Relaxed surfaces of CuZnF5 (P21/c)

Miller indices refer to the conventional cell with roughly a = 5.0 Å, b = 9.6 Å, c = 7.1 Å, beta = 109.4°. A slab's termination, or an adsorbate's site, needn't be the most stable one. Unless it was free, the lattice is the bulk crystal's, which may come from another functional.

A (111) slab (16 Cu, 80 F and 16 Zn atoms), relaxed in r2SCAN+U with the first 42 atoms held:
112
Lattice="10.0341 0 0 3.7121 10.1478 0 0 0 26.5987" pbc="T T F"
Zn 3.46 4.739 10.814
F 3.748 8.375 10.882
F 11.864 5.994 10.976
Cu 7.833 7.378 10.974
F 9.459 6.559 11.452
F 8.851 0.566 11.557
F 3.125 3.043 11.62
F 6.909 6.005 11.825
F 11.217 8.483 11.888
F 10.61 2.49 11.993
Cu 2.201 1.671 12.471
F 8.205 3.054 12.469
F 4.344 5.295 12.545
Cu 10.994 6.729 12.516
F 7.678 8.438 12.5
F 6.286 0.674 12.563
Zn 6.574 4.31 12.631
Zn 3.413 9.201 12.568
F 10.839 4.95 13.052
F 1.331 0.138 13.221
F 3.737 0.876 13.199
F 12.62 7.073 13.4
F 4.991 7.812 13.377
F 5.517 3 13.546
Zn 9.782 3.64 13.967
F 10.07 7.275 14.036
Zn 6.621 8.896 14.031
Cu 5.362 1.221 14.083
F 1.978 2.654 14.054
F 8.151 4.895 14.129
Cu 4.121 6.279 14.128
F 12.39 9.659 14.099
F 5.746 5.459 14.606
F 8.851 9.615 14.711
F 9.447 1.944 14.774
F 3.197 4.906 14.978
F 7.505 7.384 15.041
F 6.897 1.391 15.146
Cu 8.523 0.571 15.625
F 4.492 1.955 15.623
F 6.286 9.723 15.717
Zn 2.862 3.211 15.785
F 3.348 4.532 6.544
F 10.055 8.133 6.751
F 12.315 9.073 6.908
F 11.203 3.447 7.292
F 4.758 2.65 7.44
Cu 2.969 3.075 7.39
Cu 11.44 7.714 7.645
F 7.297 1.38 7.733
F 7.37 9.29 7.818
F 5.449 7.028 7.866
F 7.015 3.958 7.999
Zn 8.882 0.312 8.318
F 2.598 1.566 8.251
F 10.544 6.3 8.286
F 2.888 7.189 8.543
F 4.346 9.53 8.575
Cu 6.144 2.458 8.746
Zn 6.227 5.505 8.754
Zn 10.714 4.492 8.899
F 2.55 4.197 9.242
Zn 3.384 0.078 9.322
F 9.804 1.713 9.326
Cu 4.546 7.844 9.296
F 7.847 6.309 9.436
F 11.342 9.418 9.38
F 5.222 1.059 9.635
F 5.352 3.786 9.896
F 4.716 6.106 10.036
F 7.358 2.178 10.203
F 9.399 4.047 10.189
F 6.233 8.233 10.177
F 8.719 8.84 10.244
F 2.421 0.662 10.881
Cu 9.066 2.323 10.925
Zn 10.277 9.942 10.884
Cu 7.29 5.626 15.674
F 3.901 7.288 15.717
Zn 9.791 8.155 15.715
F 6.957 3.903 16.41
F 8.998 5.771 16.396
F 11.349 9.258 16.355
F 3.801 9.864 16.422
F 1.606 1.844 16.563
F 11.005 4.163 16.703
F 11.134 6.89 16.963
F 8.509 1.64 17.163
F 8.726 8.679 17.219
Cu 1.776 0.105 17.302
F 6.553 6.236 17.273
Zn 2.938 7.871 17.277
F 3.771 3.751 17.358
Zn 5.642 3.457 17.7
Zn 10.129 2.444 17.845
Cu 10.213 5.491 17.853
F 5.689 8.567 18.024
F 3.434 0.76 18.056
F 5.812 1.649 18.313
F 3.725 6.382 18.346
Zn 7.475 7.637 18.281
F 9.342 3.991 18.601
F 0.873 0.922 18.733
F 12.697 8.806 18.781
F 9.059 6.569 18.866
Cu 4.917 0.235 18.953
Cu 3.354 4.875 19.209
F 11.598 5.301 19.159
F 5.153 4.503 19.306
F 7.754 9.024 19.691
F 10.014 9.963 19.847
F 2.974 3.419 20.057

A (11-1) slab (12 Cu, 60 F and 12 Zn atoms), relaxed in r2SCAN+U:
84
Lattice="7.1713 0 0 -1.7598 10.6612 0 0 0 26.6228" pbc="T T F"
F 3.896 7.916 7.412
F 3.773 2.14 7.687
F -0.922 7.2 7.664
F 4.556 10.302 7.681
Cu 5.408 8.735 7.848
F 1.188 1.49 7.984
F 1.64 4.118 8.124
F 1.659 6.851 8.086
F 5.934 4.458 8.443
Zn 0.314 5.523 8.369
Zn 4.747 0.649 8.479
F -0.322 9.479 8.514
F 2.162 9.524 8.702
Cu 2.332 2.542 8.871
Cu 2.935 7.794 9.079
F 6.001 1.581 9.541
F 3.856 6.258 9.544
F 3.086 0.995 9.753
F 3.421 3.609 10.067
Zn 5.006 4.779 10.137
F -0.519 6.212 10.089
F 4.237 8.815 10.06
Zn 0.5 9.915 10.25
F 1.146 2.736 10.493
F 1.744 7.851 10.506
F 0.58 0.161 10.983
Cu 6.808 1.832 11.192
F 1.539 5.304 11.194
F 5.92 3.459 11.286
F -0.497 8.43 11.368
Cu 0.538 6.824 11.542
Zn 4.89 9.264 11.935
F 1.506 10.097 11.874
F 5.565 0.542 11.992
Zn 2.416 3.766 12.002
F 4.053 5.021 12.127
F 3.445 2.177 12.336
F -0.685 5.905 12.563
F 4.245 7.57 12.672
F 0.246 2.211 12.923
F 1.462 7.359 13.049
Cu 4.026 0.575 13.123
Cu 4.902 5.986 13.51
F -1.465 9.864 13.584
F 1.511 4.351 13.71
F 2.924 9.652 13.961
F 2.442 0.656 14.071
F 5.483 4.384 14.297
F 4.875 1.54 14.506
Zn 6.513 2.795 14.632
F 3.364 6.019 14.641
Zn 2.279 7.958 14.699
F 5.663 7.125 14.759
Cu -0.54 10.398 15.091
F 3.008 3.102 15.347
F 0.495 8.793 15.265
F 0.218 1.257 15.439
Cu 2.121 4.729 15.441
F 1.177 6.4 15.65
F 0.611 3.825 16.14
F 5.425 9.371 16.127
Zn -0.503 7.307 16.383
F 2.276 0.349 16.545
Zn 3.922 1.782 16.497
F 5.507 2.952 16.566
F 2.932 8.407 16.573
F 5.843 5.566 16.881
F 5.073 0.303 17.089
F 2.928 4.98 17.092
Cu 4.234 9.428 17.554
Cu -0.575 4.019 17.762
F 5.006 7.698 17.931
F 0.32 7.744 18.12
F 2.994 2.104 18.19
Zn 4.182 5.912 18.155
Zn 1.444 1.038 18.266
F 0.117 2.442 18.509
F -1.662 10.371 18.548
F 0.569 5.07 18.65
Cu 1.761 8.488 18.785
F 5.155 4.421 18.947
F 2.612 6.92 18.953
F 0.919 10.022 18.97
F 3.273 9.306 19.221

A (11-1) slab (20 Cu, 100 F and 20 Zn atoms), relaxed in r2SCAN+U:
140
Lattice="7.1713 0 0 -1.7598 10.6612 0 0 0 35.0232" pbc="T T F"
F 3.929 7.896 7.484
F 3.768 2.127 7.698
F -0.893 7.171 7.674
F 4.62 10.28 7.788
Cu 5.446 8.704 7.911
F 1.206 1.462 7.992
F 1.645 4.109 8.119
F 1.678 6.836 8.117
Zn 0.32 5.52 8.384
Zn 4.748 0.635 8.488
F 5.921 4.485 8.452
F -0.275 9.426 8.577
F 2.185 9.535 8.601
Cu 2.337 2.532 8.877
Cu 2.908 7.84 9.119
F 5.964 1.718 9.44
F 3.802 6.306 9.654
F 3.088 0.974 9.789
F 3.408 3.612 10.102
Zn 4.974 4.807 10.137
F -0.572 6.223 10.112
F 4.129 8.864 10.184
Zn 0.438 9.949 10.341
F 1.122 2.774 10.422
F 1.606 7.977 10.461
F 0.468 0.169 10.907
Cu 6.779 1.871 11.093
F 1.522 5.371 11.208
F 5.924 3.505 11.29
F -0.598 8.45 11.421
Cu 0.473 6.877 11.532
F 5.44 0.653 11.835
Zn 2.38 3.835 12.004
Zn 4.827 9.341 12.096
F 1.27 10.216 12.059
F 4.066 5.029 12.17
F 3.273 2.217 12.466
F -0.648 5.939 12.647
F 0.332 2.182 12.782
F 4.303 7.579 12.778
F 1.491 7.436 12.96
Cu 4.055 0.658 13.133
F -1.235 10.077 13.543
Cu 4.921 5.977 13.576
F 3.102 9.685 13.729
F 1.425 4.266 13.784
F 5.076 1.661 14.338
F 5.536 4.395 14.369
Zn -0.457 2.886 14.467
F 2.82 0.656 14.563
F 3.31 5.984 14.563
Zn 2.196 8.066 14.581
F 5.625 7.032 14.933
Cu -0.493 10.452 15.221
F 0.46 8.823 15.274
F 0.407 1.415 15.368
F 3.103 3.248 15.422
Cu 2.123 4.826 15.471
F 1.055 6.386 15.542
F 5.293 9.457 15.973
F 0.629 3.912 16.179
Zn 3.9 1.728 16.291
F 3 8.162 16.29
Zn -0.54 7.198 16.546
F 5.607 2.788 16.556
F 4.825 0.103 16.671
F 2.057 0.263 16.903
F 2.898 5.262 17.121
F 5.731 5.416 17.211
Cu 4.029 9.319 17.321
Cu -0.51 3.81 17.703
F 4.96 7.714 17.813
F 0.622 7.868 17.902
F 3.222 2.206 18.121
F 0.454 2.365 18.352
Zn 4.059 5.931 18.477
F 5.084 10.341 18.467
Zn 1.379 0.74 18.732
F 0.519 4.968 18.734
F 2.891 9.217 18.844
F 5.397 3.673 19.05
F 2.465 6.744 19.481
Cu 1.397 8.304 19.552
F 0.417 9.882 19.601
F 4.873 1.053 19.655
F 3.06 4.306 19.749
Cu 4.012 2.677 19.802
F 5.066 6.097 20.09
Zn 1.324 5.064 20.442
F 2.459 1.812 20.46
F 0.21 7.145 20.46
Zn 3.977 10.244 20.556
F 0.203 0.807 20.685
F 5.155 8.734 20.654
F 2.094 8.863 21.239
F 0.417 3.444 21.294
Cu 5.77 7.152 21.448
F 4.755 3.052 21.481
Cu 1.225 1.811 21.89
F 2.029 5.693 22.063
F 4.948 0.286 22.241
F -0.783 5.55 22.245
F 4.168 7.19 22.376
F 2.006 0.251 22.557
Zn 5.863 3.788 22.927
F -0.546 8.101 22.853
F 2.25 2.914 22.964
Zn 1.139 9.295 23.02
F -0.161 1.815 23.188
Cu 3.046 6.253 23.491
F 4.117 4.679 23.602
F 4.767 9.624 23.733
F 1.997 7.758 23.814
Cu 5.672 0.597 23.93
F 4.811 2.299 24.116
F 1.914 5.152 24.562
F 2.398 10.355 24.601
Zn 3.082 3.18 24.683
F -0.609 4.266 24.839
F 4.092 6.907 24.911
Zn 5.717 8.322 24.886
F 0.111 9.517 24.921
F 2.191 1.494 25.234
F -0.283 6.823 25.369
F 6.487 0.75 25.583
Cu 0.611 5.29 25.904
Cu 1.183 10.597 26.146
F 1.335 3.594 26.422
F 3.795 3.703 26.446
Zn 0.531 1.833 26.536
Zn 3.199 7.609 26.64
F 4.77 8.644 26.571
F 1.842 6.293 26.906
F 1.874 9.02 26.903
F 4.073 1.005 27.032
Cu 5.245 4.425 27.112
F 6.071 2.849 27.236
F 1.511 0.34 27.326
F 4.413 5.959 27.35
F -0.409 5.233 27.539

A (120) slab (16 Cu, 80 F and 16 Zn atoms), relaxed in r2SCAN+U with the first 48 atoms held:
112
Lattice="7.1499 0 0 -3.7054 13.405 0 0 0 27.9519" pbc="T T F"
F 0.781 8.396 11.514
F 2.955 6.876 11.649
F -0.79 10.644 11.815
Cu 2.582 8.676 11.958
Cu -0.992 8.752 12.032
F 2.946 3.18 12.178
Zn 2.626 5.061 12.166
F 2.233 10.509 12.157
F 4.516 0.926 12.299
F 4.356 9.202 12.303
Zn -2.756 11.632 12.3
Zn 0.773 11.901 12.301
Zn -0.903 5.067 12.435
F -1.224 6.947 12.423
F 2.934 13.024 12.444
Cu 2.715 1.376 12.569
Cu 6.29 1.451 12.643
F -1.193 12.889 12.787
F 5.917 3.252 12.952
F 0.941 1.732 13.087
F 1.062 5.574 13.412
F 4.085 5.235 13.555
F 2.351 8.325 13.771
F -0.62 9.1 13.825
F 4.064 11.155 14.127
F 1.093 11.93 14.181
F 3.065 1.615 14.397
F 6.088 1.276 14.54
F -0.941 5.118 14.865
F 1.233 3.598 14.999
F 4.637 7.366 15.165
Cu 0.86 5.399 15.309
Cu 4.435 5.474 15.383
Zn 0.903 1.783 15.517
F 0.51 7.231 15.508
F -2.482 13.308 15.529
F -0.912 11.053 15.649
F 2.634 5.924 15.653
Zn 2.672 8.354 15.651
Zn -0.949 8.623 15.651
Zn 4.524 1.789 15.786
F 4.204 3.67 15.774
F 1.212 9.746 15.794
Cu -2.713 11.503 15.92
Cu 0.862 11.579 15.994
F 4.235 9.611 16.137
F 0.489 13.379 16.303
F 2.663 11.859 16.438
F 3.217 2.078 7.298
F 4.268 4.742 7.362
F 3.22 8.511 7.647
F 2.765 11.786 7.779
F -0.207 8.31 7.909
F -2.03 10.398 8.034
F 0.752 0.56 8.443
F -0.324 5.042 8.379
F -0.8 12.748 8.351
Zn -2.148 8.491 8.456
Cu -2.555 12.082 8.469
Zn 1.55 8.485 8.646
F 5.263 0.465 8.695
Zn 2.728 1.315 8.852
F 1.062 3.025 8.884
F 4.604 6.637 8.932
Cu 1.439 12.107 8.937
Zn 6.573 1.926 9.001
Cu 4.783 4.861 9.013
F 1.034 10.409 8.988
F 5.016 3.037 9.063
Cu 1.235 4.827 9.141
F 1.567 6.569 9.079
F 2.833 4.554 9.856
F 2.842 8.918 10.114
F -1.377 8.627 10.23
F -2.99 11.833 10.369
F 0.59 12.428 10.468
F 2.402 1.118 10.689
F 5.119 4.922 10.796
F -0.448 1.718 10.876
F 0.706 4.766 11.214
F 6.444 2.083 16.738
F 0.448 5.132 17.076
F 2.031 1.928 17.156
F 4.747 5.732 17.263
F 2.854 7.828 17.484
F -0.716 8.422 17.582
F -2.328 11.629 17.721
F 0.603 11.337 17.838
F 4.317 2.296 18.096
Cu 5.915 2.023 18.811
F 5.583 0.281 18.873
Cu 2.367 1.99 18.939
F 2.133 3.814 18.887
F 2.546 0.214 19.022
Zn 0.576 4.924 18.95
Cu 2.005 8.148 19.015
F 2.411 9.847 18.964
F 6.087 3.825 19.068
Zn 4.421 5.535 19.1
F 1.886 6.385 19.257
Zn 1.895 11.77 19.306
F -0.752 6.29 19.51
Cu -1.151 8.173 19.484
Zn -1.557 11.765 19.496
F 0.324 1.809 19.573
F 4.244 7.507 19.601
F -1.676 9.858 19.918
F 3.651 11.946 20.043
F 0.678 8.47 20.172
F 0.224 11.744 20.305
F 2.882 2.112 20.59
F 3.931 4.772 20.653

A (012) slab (16 Cu, 80 F and 16 Zn atoms), relaxed in r2SCAN+U with the first 44 atoms held:
112
Lattice="4.9934 0 0 2.5274 20.306 0 0 0 26.8761" pbc="T T F"
F 6.692 18.632 11.408
F 3.347 0.923 11.467
Cu 4.295 2.529 11.668
Cu 3.062 12.582 11.703
F 4.589 13.645 11.664
F 5.141 4.182 11.84
Zn 1.8 5.15 11.772
F 1.605 11.344 11.798
F 5.916 8.962 11.911
Zn 5.721 15.156 11.937
F 2.38 16.124 11.869
F 2.932 6.661 12.045
Cu 4.458 7.724 12.006
Cu 3.225 17.777 12.041
F 4.174 19.383 12.243
F 0.829 1.674 12.301
F 4.683 16.75 12.74
F 3.908 11.398 12.868
F 2.337 13.701 13.032
F 5.407 6.594 13.166
F 3.57 2.484 13.404
Zn 5.56 10.599 13.419
Zn 1.96 0.663 13.457
F 3.951 8.778 13.472
F 2.114 4.668 13.71
F 2.718 17.867 13.845
F 6.14 20.171 14.008
F 5.365 14.818 14.136
F 1.699 9.588 14.575
F 5.874 12.185 14.634
F 4.589 4.602 14.831
Cu 1.829 13.791 14.835
Cu 3.062 3.538 14.87
Zn 4.327 16.412 14.939
F 1.605 2.3 14.965
F 2.38 7.08 15.036
F 2.675 15.444 15.007
Zn 5.721 6.112 15.104
F 3.45 20.225 15.079
Cu 3.225 8.733 15.208
F 5.459 17.923 15.212
Cu 6.986 18.986 15.173
F 4.174 10.339 15.41
F 3.356 12.936 15.468
F 0.648 0.279 7.015
F 4.319 2.672 7.51
F 3.87 17.743 7.499
F 5.805 15.616 7.574
F 2.944 12.693 7.845
F 4.564 7.535 7.975
Zn 2.66 19.045 8.136
F 1.904 2.542 8.267
F 3.249 10.192 8.261
Cu 0.395 1.476 8.426
F 4.732 5.085 8.385
Cu 4.282 11.612 8.426
F 5.313 13.068 8.441
Cu 5.752 6.538 8.703
Zn 1.864 14.238 8.655
F 3.332 15.486 8.722
Cu 4.77 16.654 8.736
F 3.914 0.261 8.84
Zn 3.284 3.82 8.828
F 6.115 18.059 8.834
F 1.783 7.968 8.981
F 5.679 10.589 8.968
F 2.093 5.392 9.288
F 1.3 0.01 9.442
F 4.906 2.552 9.896
F 5.608 15.634 10.021
Zn 2.021 9.688 10.1
F 3.97 17.773 10.218
F 3.53 11.485 10.327
Zn 5.389 19.629 10.409
F 2.114 13.722 10.549
F 5.275 6.584 10.763
F 3.599 8.869 10.798
F 2.845 3.573 10.893
F 4.676 7.689 15.983
F 3.922 2.393 16.078
F 2.246 4.678 16.114
F 2.941 17.846 16.327
Zn 4.659 11.939 16.467
F 6.518 20.083 16.549
F 6.079 13.795 16.658
Zn 0.506 1.574 16.776
F 4.44 15.934 16.855
F 2.614 8.71 16.98
F 6.221 11.252 17.434
F 5.428 5.87 17.588
F 1.842 0.673 17.908
F 0.744 3.295 17.895
Zn 4.237 7.442 18.048
F 3.606 11.001 18.037
F 3.934 13.509 18.042
Cu 5.278 14.914 18.14
Cu 1.769 4.724 18.173
F 6.716 16.083 18.154
Zn 3.191 17.33 18.221
F 4.735 18.5 18.435
Cu 5.766 19.956 18.449
F 2.789 6.178 18.492
Cu 2.132 9.786 18.45
F 4.272 1.07 18.615
F 5.617 8.72 18.609
Zn 2.395 12.523 18.74
F 2.957 3.727 18.901
F 7.104 18.875 19.031
F 4.243 15.952 19.302
F 3.201 8.59 19.366
F 6.179 13.825 19.377
F 1.879 10.984 19.861

A (210) slab (20 Cu, 100 F and 20 Zn atoms), relaxed in r2SCAN+U with the first 62 atoms held:
140
Lattice="7.1499 0 0 1.7222 19.7297 0 0 0 28.091" pbc="T T F"
F 2.955 15.746 11.423
F 4.085 5.997 11.623
Zn 6.201 9.981 11.701
Zn 2.672 9.749 11.837
F 4.637 8.651 11.923
F 4.787 13.733 11.915
F 5.917 3.984 12.115
F 5.926 16.202 12.053
F 7.81 13.513 12.211
F 6.53 18.769 12.163
F 7.66 8.71 12.286
F 2.351 18.074 12.511
F 4.516 1.649 12.737
Cu 2.715 2.174 12.741
Cu 6.29 2.277 12.766
F 6.209 6.564 12.81
Zn 2.626 14.448 12.793
F 0.941 2.744 13.005
Cu 0.86 7.031 13.049
Zn 6.247 14.59 13.021
Cu 4.435 7.134 13.074
F 2.634 7.659 13.077
F 6.521 10.964 13.304
F 6.64 0.598 13.528
F 8.212 15.525 13.604
F 1.233 5.325 13.7
F 2.342 10.269 13.652
F 2.946 12.836 13.761
F 2.513 0.657 13.892
F 4.085 15.305 13.899
Zn 6.201 19.289 13.977
Zn 2.672 19.057 14.114
F 3.065 3.312 14.192
F 4.637 17.959 14.199
F 4.204 5.781 14.33
F 4.808 8.348 14.439
F 5.917 13.292 14.391
F 6.088 3.092 14.487
F 7.66 18.018 14.563
F 7.779 7.652 14.787
F 4.516 10.957 15.014
Cu 2.715 11.482 15.017
Cu 6.29 11.585 15.042
Zn 0.903 4.026 15.07
F 6.209 15.872 15.086
Zn 4.524 4.169 15.298
F 8.091 12.052 15.281
Cu 8.01 16.34 15.325
Cu 4.435 16.442 15.35
F 2.634 16.967 15.354
F 4.799 0.542 15.58
F 6.64 9.906 15.805
F 6.49 5.103 15.88
F 2.342 19.577 15.928
F 1.224 2.414 16.038
F 8.383 14.633 15.976
F 2.363 4.883 16.176
F 2.513 9.965 16.168
Zn 4.478 8.867 16.254
Zn 0.949 8.635 16.39
F 3.065 12.62 16.468
F 4.194 2.87 16.668
F 5.877 6.582 7.065
F 6.567 9.213 7.309
F 2.144 9.416 7.872
Cu 6.15 7.743 8.409
F 4.371 8.315 8.417
F 0.84 7.269 8.536
Zn 7.663 10.236 8.492
Cu 2.618 7.823 8.666
F 8.09 12.033 8.736
F 3.055 6.071 9.047
F 4.609 13.617 9.149
F 2.827 16.678 9.084
F 3.823 11.093 9.417
F 5.614 16.293 9.405
Zn 3.988 15.285 9.624
F 6.328 18.905 9.553
F 5.783 6.469 9.735
F 7.442 14.309 9.843
F 6.567 9.267 9.854
F 0.917 4.225 10.036
F 2.104 19.136 10.019
F 2.433 8.523 10.351
F 6.189 11.877 10.543
Cu 7.942 12.707 10.489
Zn 5.844 0.085 10.604
Zn 2.574 5.086 10.643
Cu 4.359 12.394 10.555
F 7.882 17.028 10.631
F 2.624 13.207 10.696
Cu 6.07 17.468 10.745
Zn 6.617 5.185 10.803
Cu 2.527 17.502 10.752
F 4.309 17.999 10.906
F 6.473 1.768 10.989
F 1.252 10.923 11.104
F 1.114 6.337 11.329
F 2.308 1.046 11.391
F 3.167 3.511 11.518
F 4.197 11.085 11.884
F 2.952 7.532 16.207
F 3.983 15.105 16.573
F 4.842 17.57 16.7
F 6.036 12.279 16.762
F 5.899 7.694 16.987
F 7.827 16.849 17.102
F 2.841 0.618 17.185
Cu 1.08 1.148 17.346
Cu 4.623 1.115 17.339
Zn 7.683 13.431 17.288
F 4.527 5.41 17.393
Zn 4.576 13.531 17.448
F 6.418 1.588 17.46
Cu 2.791 6.223 17.536
F 0.961 6.739 17.548
Zn 8.455 18.531 17.487
Cu 6.358 5.91 17.602
F 4.717 10.093 17.741
F 6.233 14.391 18.055
F 6.767 19.21 18.072
F 6.857 4.308 18.248
F 7.733 9.35 18.237
F 1.367 12.148 18.356
Zn 3.161 3.331 18.467
F 2.544 19.441 18.538
F 1.536 2.324 18.686
F 3.327 7.525 18.673
F 2.543 5 18.942
F 4.322 1.939 19.007
F 4.095 12.546 19.044
F 6.209 6.584 19.355
Cu 4.532 10.794 19.425
Zn 6.637 8.381 19.599
F 6.31 11.347 19.555
F 2.779 10.302 19.675
Cu 1 10.874 19.682
F 5.006 9.201 20.22
F 7.733 9.403 20.782
F 1.272 12.035 21.026

A (12-1) slab (16 Cu, 80 F and 16 Zn atoms), relaxed in r2SCAN+U with the first 56 atoms held:
112
Lattice="7.1713 0 0 -3.5196 13.3855 0 0 0 29.2019" pbc="T T F"
F 1.502 4.338 11.619
F -0.427 7.534 11.596
F -0.125 10.303 11.792
F 3.147 0.957 11.91
F 5.967 1.327 11.946
Cu 2.334 2.69 11.853
F 5.853 4.383 11.988
Zn 0.394 5.847 11.984
F 2.278 11.393 12.096
Zn -1.208 12.462 12.065
Cu -1.388 8.988 12.257
F 2.068 6.837 12.538
F 4.341 7.865 12.678
F -2.397 10.468 12.816
F -2.882 13.04 13.041
F 1.071 2.258 13.179
F 3.343 3.285 13.318
Cu 6.8 1.134 13.599
Zn 3.1 11.047 13.792
F -0.386 12.115 13.761
Zn 5.017 4.276 13.872
F -0.442 5.74 13.869
F -0.556 8.796 13.91
F 2.264 9.165 13.946
Cu 3.077 7.433 14.004
F 2.017 13.205 14.065
F 3.91 5.785 14.238
F 5.839 2.589 14.261
F 1.332 4.271 14.941
F 3.261 1.075 14.964
F 1.635 7.04 15.137
Cu 0.574 12.813 15.198
F 0.442 1.12 15.333
Zn 2.154 2.584 15.33
F 1.388 11.08 15.256
F -2.964 11.45 15.292
F 4.038 8.13 15.441
Zn 0.552 9.199 15.41
Cu 0.372 5.726 15.603
F 3.828 3.575 15.883
F -1.071 4.602 16.023
F -0.638 7.206 16.161
F -1.122 9.777 16.386
F -0.689 12.381 16.524
F 5.103 0.023 16.664
Cu -2.132 11.257 16.945
Zn 4.86 7.784 17.137
F 1.373 8.852 17.106
Zn 6.777 1.013 17.217
F 1.318 2.477 17.214
Cu 4.837 4.17 17.349
F 1.204 5.533 17.256
F 4.024 5.903 17.292
F 3.776 9.942 17.41
F 5.67 2.522 17.583
F -3.092 12.712 17.606
F -0.308 5.793 6.717
F 1.277 0.176 8.02
Cu 0.658 6.26 8.044
F -0.05 7.882 7.985
F 1.344 4.573 8.11
F -2.208 10.923 8.14
F 4.275 8.077 8.406
F 4.389 4.69 8.533
Zn -1.392 9.226 8.694
Cu -3.172 12.329 8.893
F 6.154 0.228 9.231
F 0.237 10.119 9.214
F 1.734 6.717 9.409
F 2.695 11.034 9.398
Zn 0.537 3.512 9.453
F 5.91 2.86 9.676
F -0.448 5.303 9.903
Zn 3.365 7.697 10.065
Cu 5.002 4.482 10.205
F 1.334 2.077 10.385
Zn 4.882 0.759 10.544
F -2.321 12.303 10.524
F 3.665 3.161 10.63
F -2.208 9.096 10.563
Cu 1.344 10.649 10.626
F 0.459 12.41 10.571
F 4.129 6.037 10.757
F 2.123 8.974 10.855
F 1.528 11.271 18.346
F 3.042 0.823 18.445
F 3.505 3.7 18.572
F 3.193 7.836 18.631
Cu 2.307 9.596 18.576
F -1.312 11.15 18.639
Zn 2.29 6.1 18.658
F -1.198 7.941 18.678
F 5.837 4.783 18.817
Cu 2.169 2.378 18.996
Zn 0.286 12.548 19.137
F 0.448 1.557 19.299
F 1.261 3.999 19.526
Zn -0.537 3.347 19.749
F 5.438 0.142 19.793
F 0.957 9.211 19.803
F 1.018 6.632 19.971
F 3.414 10.127 19.988
Cu -0.347 7.915 20.309
Zn -2.128 11.019 20.508
F 2.783 2.17 20.669
F -0.624 12.168 20.796
F 5.826 2.286 21.092
F -1.312 9.322 21.062
Cu 6.514 0.6 21.158
F -1.275 6.683 21.183
F 3.702 12.364 21.218
F 0.31 1.07 22.482

A (10-1) slab (12 Cu, 60 F and 12 Zn atoms, net moment 4 μB), relaxed in r2SCAN+U with the first 32 atoms held:
84
Lattice="7.1713 0 0 0 9.5825 0 0 0 28.8611" pbc="T T F"
F 1.122 8.583 11.743
Zn 6.619 0.096 12.038
Zn 6.777 4.888 12.15
F 5.103 3.792 12.445
Cu 2.132 7.134 12.377
F 0.556 1.432 12.83
F 3.092 5.631 12.918
F 4.907 1.142 13.063
F 2.83 2.959 13.063
F 0.689 6.623 13.462
F 5.784 8.44 13.462
F 0.427 3.952 13.606
F 2.964 8.15 13.694
Cu 1.388 2.448 14.148
F 5.588 5.79 14.079
Zn 3.914 4.695 14.374
Zn 4.071 9.486 14.487
Cu 6.597 7.24 14.713
F 2.397 0.999 14.782
F 5.021 3.359 15.167
F 0.386 8.743 15.255
F 0.125 1.832 15.399
F 2.201 3.649 15.399
F 3.078 5.934 15.798
F 5.155 7.75 15.798
F 4.893 0.84 15.943
F 0.258 6.223 16.031
F 2.882 8.583 16.416
Cu 5.854 2.343 16.485
Zn 1.208 0.096 16.711
Zn 1.366 4.888 16.823
F 6.863 3.792 17.118
F 6.385 8.923 7.655
F 6.228 2.019 8.099
F 1.612 8.637 8.139
Cu 0.212 7.591 8.245
F 3.502 1.32 8.392
F 1.218 6.194 8.536
F 1.261 3.481 8.625
F 5.923 6.651 8.569
Zn 5.208 0.529 8.716
F 3.966 8.481 8.922
Zn 2.366 0.295 9.52
F 3.699 5.819 9.477
Cu 7.014 2.771 9.603
F 6.032 4.279 9.626
Zn 2.13 4.737 9.819
F 0.644 1.013 9.934
Cu 4.788 7.193 10.041
F 5.889 8.778 10.406
F 3.362 3.37 10.461
F 5.579 1.795 10.655
F 0.705 3.531 11.088
F 1.286 5.986 11.13
F 3.177 0.839 11.198
F 3.506 7.728 11.261
F 5.768 6.322 11.353
Cu 4.118 2.347 11.792
Cu 3.867 7.139 17.069
F 2.217 1.531 17.508
F 4.479 2.937 17.6
F 6.699 1.195 17.731
F 4.808 5.63 17.663
F 0.109 8.322 17.773
F 2.406 6.586 18.206
F 4.624 8.161 18.4
F 2.096 3.987 18.455
Cu 3.197 2.402 18.82
F 0.17 5.804 18.927
Zn 5.855 9.528 19.042
F 1.954 9.07 19.235
Zn 5.619 5.086 19.341
Cu 0.971 7.562 19.258
F 4.287 1.028 19.384
F 4.019 3.69 19.94
Zn 2.778 5.32 20.145
F 6.724 8.272 20.236
F 6.767 1.403 20.325
F 2.062 1.86 20.292
F 4.483 6.111 20.469
Cu 0.602 2.8 20.616
F 6.373 3.846 20.722
F 1.757 6.81 20.762
F 1.6 4.132 21.206
